Relaxed point defects in Sc2MgC (P4/nmm)

Each is one defect in a periodic cell, named by the atoms that it adds and removes. Nearby atoms may have rearranged, and its site needn't be the most stable one. Unless it was free, the lattice is the bulk crystal's, which may come from another functional.

O in place of one C atom (C15Mg16OSc32), relaxed in r2SCAN:
64
Lattice="6.6798 6.6798 0 -6.6798 6.6798 0 0 0 13.183" pbc="T T T"
Sc -2.501 4.177 1.101
Sc 0.839 4.177 1.087
Sc -5.841 7.517 1.068
Sc -2.502 7.517 1.087
Sc 0.839 7.517 1.086
Sc 4.179 7.517 1.087
Sc -2.501 10.857 1.101
Sc 0.839 10.857 1.087
C -0.817 2.493 1.243
C -4.185 5.861 1.243
C -4.185 9.173 1.244
C -0.817 12.541 1.243
C -0.833 5.845 1.277
C 2.511 5.845 1.277
C -0.833 9.189 1.277
C 2.511 9.189 1.278
Sc -0.831 2.507 3.359
Sc -4.171 5.847 3.359
Sc -0.825 5.853 3.383
Sc 2.503 5.853 3.383
Sc -4.171 9.187 3.36
Sc -0.825 9.181 3.383
Sc 2.503 9.181 3.383
Sc -0.831 12.527 3.36
Mg -2.501 4.177 5.61
Mg 0.839 4.165 5.605
Mg -5.841 7.517 5.569
Mg -2.513 7.517 5.605
Mg 0.839 7.517 5.616
Mg 4.19 7.517 5.605
Mg -2.501 10.857 5.61
Mg 0.839 10.868 5.605
Mg -0.804 2.48 7.595
Mg -0.837 5.841 7.578
Mg 2.515 5.841 7.578
Mg -4.198 5.874 7.595
Mg -4.198 9.16 7.595
Mg -0.837 9.193 7.578
Mg 2.515 9.193 7.578
Mg -0.804 12.554 7.594
Sc -2.502 4.177 9.81
Sc 0.838 4.162 9.788
Sc -2.516 7.516 9.788
Sc 0.84 7.517 9.797
Sc 4.195 7.517 9.788
Sc -2.501 10.857 9.81
Sc 0.838 10.873 9.788
Sc -5.841 7.517 9.97
C 0.839 4.135 11.885
C -2.501 4.177 11.921
C -2.543 7.517 11.885
C 0.839 7.517 11.902
C 4.22 7.517 11.886
C -2.501 10.857 11.921
C 0.839 10.898 11.886
O -5.841 7.517 12.019
Sc -0.879 2.555 12.116
Sc -4.123 5.799 12.116
Sc -0.829 5.849 12.092
Sc 2.507 5.849 12.092
Sc -4.123 9.235 12.116
Sc -0.829 9.185 12.092
Sc 2.507 9.185 12.092
Sc -0.879 12.479 12.116
